Relaxed crystal structures

Cs2NaVCl6 (Fm-3m), relaxed in r2SCAN+rVV10:
{"group": "Fm-3m", "cell": {"a": 10.25}, "sites": [["Cs", "8c", 0.25, 0.25, 0.25], ["Na", "4a", 0, 0, 0], ["V", "4b", 0.5, 0.5, 0.5], ["Cl", "24e", 0.2667, 0, 0]]}

Cs2NaTiBr6 (Fm-3m), relaxed in r2SCAN+rVV10:
{"group": "Fm-3m", "cell": {"a": 10.881}, "sites": [["Cs", "8c", 0.25, 0.25, 0.25], ["Na", "4a", 0, 0, 0], ["Ti", "4b", 0.5, 0.5, 0.5], ["Br", "24e", 0.2626, 0, 0]]}

Cs2NaVBr6 (Fm-3m), relaxed in r2SCAN+rVV10:
{"group": "Fm-3m", "cell": {"a": 10.816}, "sites": [["Cs", "8c", 0.25, 0.25, 0.25], ["Na", "4a", 0, 0, 0], ["V", "4b", 0.5, 0.5, 0.5], ["Br", "24e", 0.2647, 0, 0]]}

Cs2NaTcBr6 (Fm-3m), relaxed in r2SCAN+rVV10:
{"group": "Fm-3m", "cell": {"a": 10.821}, "sites": [["Cs", "8c", 0.25, 0.25, 0.25], ["Na", "4a", 0, 0, 0], ["Tc", "4b", 0.5, 0.5, 0.5], ["Br", "24e", 0.2642, 0, 0]]}

Cs2NaFeBr6 (Fm-3m), relaxed in r2SCAN+rVV10:
{"group": "Fm-3m", "cell": {"a": 10.826}, "sites": [["Cs", "8c", 0.25, 0.25, 0.25], ["Na", "4a", 0, 0, 0], ["Fe", "4b", 0.5, 0.5, 0.5], ["Br", "24e", 0.2646, 0, 0]]}
